Relaxed structures from a DFT study of CH3CH(CH3)CH3 adsorbed on Al/Rh-terminated RhAl(110)

They can include metastable forms and reference structures, such as a clean host or a free molecule. Learned potentials proposed many of the starting structures, and made any amorphous part.

A slab (Al32C4H10Rh32), relaxed in rev-vdW-DF2 with the first 32 atoms held:
78
Lattice="10.3569 0 0 -3.4523 9.7646 0 0 0 25" pbc="T T F"
Rh 0.863 1.221 6
Al 3.452 1.221 6
Rh 6.042 1.221 6
Al 8.631 1.221 6
Al 0 3.662 6
Rh 2.589 3.662 6
Al 5.178 3.662 6
Rh 7.768 3.662 6
Rh -0.863 6.103 6
Al 1.726 6.103 6
Rh 4.315 6.103 6
Al 6.905 6.103 6
Al -1.726 8.544 6
Rh 0.863 8.544 6
Al 3.452 8.544 6
Rh 6.042 8.544 6
Al 0 0 8.114
Rh 2.589 0 8.114
Al 5.178 0 8.114
Rh 7.768 0 8.114
Rh -0.863 2.441 8.114
Al 1.726 2.441 8.114
Rh 4.315 2.441 8.114
Al 6.905 2.441 8.114
Al -1.726 4.882 8.114
Rh 0.863 4.882 8.114
Al 3.452 4.882 8.114
Rh 6.042 4.882 8.114
Rh -2.589 7.324 8.114
Al 0 7.324 8.114
Rh 2.589 7.324 8.114
Al 5.179 7.324 8.114
Rh 0.874 1.213 10.193
Rh 6.043 1.222 10.184
Al 8.631 1.221 10.248
Al 0 3.661 10.248
Rh 2.591 3.663 10.185
Al 5.182 3.666 10.248
Rh 7.771 3.659 10.186
Rh -0.864 6.101 10.184
Al 1.726 6.103 10.248
Rh 4.312 6.105 10.186
Al 6.902 6.098 10.247
Al 3.452 8.544 10.248
Rh 6.04 8.543 10.184
Rh 0.852 8.552 10.194
Al 3.455 1.225 10.253
Al -1.729 8.54 10.253
Rh 2.589 0 12.288
Rh 7.768 0 12.255
Rh -0.857 2.437 12.255
Rh 4.324 2.452 12.253
Rh 0.863 4.882 12.256
Rh 6.042 4.883 12.256
Rh 2.584 7.327 12.253
Rh 7.759 7.312 12.252
Al 5.197 0.007 12.408
Al 6.914 2.449 12.449
Al 1.726 2.461 12.408
Al 3.457 4.893 12.448
Al -0.002 7.303 12.409
Al 5.171 7.316 12.45
Al 6.886 9.758 12.409
Al 8.627 4.873 12.451
H -0.873 9.763 14.368
C 2.573 0.002 15.512
H 0.417 0.337 15.58
H 3.922 1.718 15.55
H 2.195 2.15 15.602
H -0.09 7.732 15.599
H -2.563 8.381 15.562
H 1.166 8.997 15.597
C 2.94 1.416 15.948
C -2.288 9.377 15.944
C 0.157 8.743 15.961
H 2.983 1.476 17.048
H -2.356 9.352 17.044
H 0.198 8.703 17.062

A slab (Al32C4H10Rh32), relaxed in rev-vdW-DF2 with the first 32 atoms held:
78
Lattice="10.3569 0 0 -3.4523 9.7646 0 0 0 25" pbc="T T F"
Rh 0.863 1.221 6
Al 3.452 1.221 6
Rh 6.042 1.221 6
Al 8.631 1.221 6
Al 0 3.662 6
Rh 2.589 3.662 6
Al 5.178 3.662 6
Rh 7.768 3.662 6
Rh -0.863 6.103 6
Al 1.726 6.103 6
Rh 4.315 6.103 6
Al 6.905 6.103 6
Al -1.726 8.544 6
Rh 0.863 8.544 6
Al 3.452 8.544 6
Rh 6.042 8.544 6
Al 0 0 8.114
Rh 2.589 0 8.114
Al 5.178 0 8.114
Rh 7.768 0 8.114
Rh -0.863 2.441 8.114
Al 1.726 2.441 8.114
Rh 4.315 2.441 8.114
Al 6.905 2.441 8.114
Al -1.726 4.882 8.114
Rh 0.863 4.882 8.114
Al 3.452 4.882 8.114
Rh 6.042 4.882 8.114
Rh -2.589 7.324 8.114
Al 0 7.324 8.114
Rh 2.589 7.324 8.114
Al 5.179 7.324 8.114
Rh 0.86 1.223 10.186
Al 3.449 1.216 10.247
Rh 6.04 1.219 10.185
Al 8.631 1.221 10.248
Al -0.001 3.662 10.248
Rh 2.588 3.66 10.184
Rh 7.756 3.67 10.194
Rh -0.862 6.104 10.185
Al 1.726 6.104 10.248
Rh 4.326 6.096 10.192
Al -1.723 8.549 10.248
Rh 0.866 8.542 10.186
Al 3.452 8.544 10.248
Rh 6.042 8.546 10.185
Al 5.175 3.658 10.253
Al 6.907 6.107 10.253
Rh 2.589 0 12.256
Rh 7.767 0.001 12.255
Rh 4.307 2.43 12.252
Rh 9.488 2.445 12.254
Rh 0.862 4.882 12.255
Rh 6.04 4.883 12.287
Rh -2.581 7.335 12.253
Rh 2.595 7.32 12.254
Al 0.004 0.011 12.449
Al 1.718 2.434 12.449
Al 6.902 2.422 12.411
Al -1.709 4.89 12.41
Al 3.432 4.876 12.407
Al 0.008 7.331 12.45
Al 5.178 7.344 12.407
Al 1.722 9.755 12.45
H 5.999 4.907 14.367
C 5.977 4.923 15.511
H 7.157 6.76 15.547
H 6.958 2.975 15.63
H 4.427 3.388 15.552
H 8.084 4.357 15.63
H 3.798 5.057 15.556
H 5.394 7.027 15.567
C 4.606 4.407 15.931
C 6.201 6.371 15.933
C 7.101 4.009 15.985
H 4.528 4.381 17.03
H 6.219 6.448 17.033
H 7.13 3.985 17.087

A slab (Al32C4H10Rh32), relaxed in rev-vdW-DF2 with the first 32 atoms held:
78
Lattice="10.3569 0 0 -3.4523 9.7646 0 0 0 25" pbc="T T F"
Rh 0.863 1.221 6
Al 3.452 1.221 6
Rh 6.042 1.221 6
Al 8.631 1.221 6
Al 0 3.662 6
Rh 2.589 3.662 6
Al 5.178 3.662 6
Rh 7.768 3.662 6
Rh -0.863 6.103 6
Al 1.726 6.103 6
Rh 4.315 6.103 6
Al 6.905 6.103 6
Al -1.726 8.544 6
Rh 0.863 8.544 6
Al 3.452 8.544 6
Rh 6.042 8.544 6
Al 0 0 8.114
Rh 2.589 0 8.114
Al 5.178 0 8.114
Rh 7.768 0 8.114
Rh -0.863 2.441 8.114
Al 1.726 2.441 8.114
Rh 4.315 2.441 8.114
Al 6.905 2.441 8.114
Al -1.726 4.882 8.114
Rh 0.863 4.882 8.114
Al 3.452 4.882 8.114
Rh 6.042 4.882 8.114
Rh -2.589 7.324 8.114
Al 0 7.324 8.114
Rh 2.589 7.324 8.114
Al 5.179 7.324 8.114
Rh 0.862 1.219 10.184
Al 3.452 1.221 10.248
Rh 6.038 1.223 10.186
Al 8.628 1.216 10.248
Rh 2.578 3.67 10.194
Al 5.178 3.662 10.248
Rh 7.767 3.66 10.185
Rh -0.852 6.095 10.193
Rh 4.317 6.104 10.184
Al 6.905 6.103 10.248
Al -1.727 8.544 10.248
Rh 0.864 8.546 10.184
Al 3.455 8.548 10.247
Rh 6.045 8.542 10.186
Al -0.003 3.658 10.253
Al 1.729 6.107 10.253
Rh 2.589 0 12.255
Rh 7.767 -0.001 12.256
Rh 4.31 2.445 12.253
Rh 9.486 2.429 12.252
Rh 0.862 4.883 12.287
Rh 6.041 4.882 12.255
Rh -2.584 7.319 12.254
Rh 2.597 7.335 12.252
Al 5.182 0.01 12.449
Al 1.725 2.422 12.408
Al 6.896 2.434 12.448
Al 3.47 4.891 12.409
Al 8.612 4.876 12.408
Al 0 7.344 12.408
Al 6.9 9.754 12.449
Al 5.186 7.33 12.451
H 0.849 4.892 14.367
H -0.351 3.063 15.54
C 0.837 4.895 15.512
H 2.227 3.209 15.601
H -1.319 4.558 15.59
H 3.017 4.806 15.61
H -0.179 6.826 15.579
H 1.602 6.937 15.568
C -0.385 4.09 15.94
C 0.747 6.353 15.945
C 2.139 4.244 15.966
H -0.433 4.027 17.04
H 0.745 6.424 17.046
H 2.183 4.217 17.068

A slab (Al32C4H10Rh32), relaxed in rev-vdW-DF2 with the first 32 atoms held:
78
Lattice="10.3569 0 0 -3.4523 9.7646 0 0 0 25" pbc="T T F"
Rh 0.863 1.221 6
Al 3.452 1.221 6
Rh 6.042 1.221 6
Al 8.631 1.221 6
Al 0 3.662 6
Rh 2.589 3.662 6
Al 5.178 3.662 6
Rh 7.768 3.662 6
Rh -0.863 6.103 6
Al 1.726 6.103 6
Rh 4.315 6.103 6
Al 6.905 6.103 6
Al -1.726 8.544 6
Rh 0.863 8.544 6
Al 3.452 8.544 6
Rh 6.042 8.544 6
Al 0 0 8.114
Rh 2.589 0 8.114
Al 5.178 0 8.114
Rh 7.768 0 8.114
Rh -0.863 2.441 8.114
Al 1.726 2.441 8.114
Rh 4.315 2.441 8.114
Al 6.905 2.441 8.114
Al -1.726 4.882 8.114
Rh 0.863 4.882 8.114
Al 3.452 4.882 8.114
Rh 6.042 4.882 8.114
Rh -2.589 7.324 8.114
Al 0 7.324 8.114
Rh 2.589 7.324 8.114
Al 5.179 7.324 8.114
Rh 0.874 1.213 10.194
Rh 6.043 1.222 10.185
Al 8.631 1.221 10.248
Al 0 3.661 10.248
Rh 2.59 3.663 10.184
Al 5.182 3.667 10.248
Rh 7.771 3.66 10.186
Rh -0.864 6.101 10.184
Al 1.727 6.103 10.248
Rh 4.312 6.105 10.186
Al 6.902 6.099 10.247
Al 3.452 8.544 10.248
Rh 6.04 8.543 10.184
Rh 0.852 8.552 10.193
Al 3.455 1.225 10.253
Al -1.729 8.54 10.254
Rh 2.59 0 12.288
Rh 7.768 0 12.255
Rh -0.857 2.438 12.253
Rh 4.323 2.453 12.252
Rh 0.863 4.882 12.255
Rh 6.042 4.883 12.256
Rh 2.584 7.328 12.254
Rh 7.76 7.312 12.252
Al 5.198 0.006 12.407
Al 6.913 2.449 12.448
Al 1.727 2.461 12.408
Al 3.457 4.893 12.449
Al 8.627 4.873 12.45
Al 0 7.303 12.409
Al 6.887 9.756 12.41
Al 5.171 7.317 12.451
H -0.844 9.756 14.37
H 3.781 1.841 15.538
C -0.831 9.755 15.514
H 0.441 0.045 15.614
H 4.772 0.362 15.59
H 1.207 1.655 15.604
H -1.565 7.702 15.578
H 0.215 7.839 15.579
C 3.831 0.816 15.939
C -0.716 8.299 15.949
C 1.311 0.621 15.97
H 3.879 0.881 17.039
H -0.707 8.23 17.05
H 1.266 0.647 17.071

A slab (Al32C4H10Rh32), relaxed in rev-vdW-DF2 with the first 32 atoms held:
78
Lattice="10.3569 0 0 -3.4523 9.7646 0 0 0 25" pbc="T T F"
Rh 0.863 1.221 6
Al 3.452 1.221 6
Rh 6.042 1.221 6
Al 8.631 1.221 6
Al 0 3.662 6
Rh 2.589 3.662 6
Al 5.178 3.662 6
Rh 7.768 3.662 6
Rh -0.863 6.103 6
Al 1.726 6.103 6
Rh 4.315 6.103 6
Al 6.905 6.103 6
Al -1.726 8.544 6
Rh 0.863 8.544 6
Al 3.452 8.544 6
Rh 6.042 8.544 6
Al 0 0 8.114
Rh 2.589 0 8.114
Al 5.178 0 8.114
Rh 7.768 0 8.114
Rh -0.863 2.441 8.114
Al 1.726 2.441 8.114
Rh 4.315 2.441 8.114
Al 6.905 2.441 8.114
Al -1.726 4.882 8.114
Rh 0.863 4.882 8.114
Al 3.452 4.882 8.114
Rh 6.042 4.882 8.114
Rh -2.589 7.324 8.114
Al 0 7.324 8.114
Rh 2.589 7.324 8.114
Al 5.179 7.324 8.114
Rh 0.852 1.228 10.194
Al 3.452 1.22 10.248
Rh 6.04 1.219 10.185
Rh 2.591 3.663 10.184
Al 5.179 3.662 10.248
Rh 7.779 3.654 10.193
Rh -0.862 6.104 10.185
Al 1.729 6.107 10.248
Rh 4.319 6.101 10.186
Al 6.904 6.103 10.248
Al -1.726 8.544 10.248
Rh 0.86 8.546 10.186
Al 3.449 8.54 10.248
Rh 6.041 8.542 10.184
Al 8.628 1.216 10.253
Al 0.003 3.666 10.253
Rh 2.584 0.004 12.253
Rh -0.864 2.442 12.287
Rh 4.315 2.441 12.255
Rh 0.871 4.894 12.252
Rh 6.047 4.878 12.254
Rh -2.589 7.324 12.255
Rh 2.589 7.323 12.256
Rh 4.308 9.753 12.253
Al 1.744 2.449 12.409
Al 6.886 2.435 12.408
Al -1.726 4.902 12.408
Al 0.004 7.333 12.449
Al 5.174 7.313 12.45
Al 6.903 9.745 12.408
Al 1.718 9.757 12.449
Al 3.46 4.889 12.45
H 9.488 2.449 14.367
H 8.11 0.755 15.548
C 9.479 2.455 15.511
H 0.325 0.632 15.604
H 1.282 2.135 15.604
H 7.3 2.343 15.59
H 0.091 4.41 15.553
H 8.666 4.48 15.583
C 8.181 1.782 15.942
C -0.814 3.916 15.941
C 0.349 1.673 15.965
H 8.126 1.731 17.043
H -0.799 3.989 17.042
H 0.394 1.645 17.067
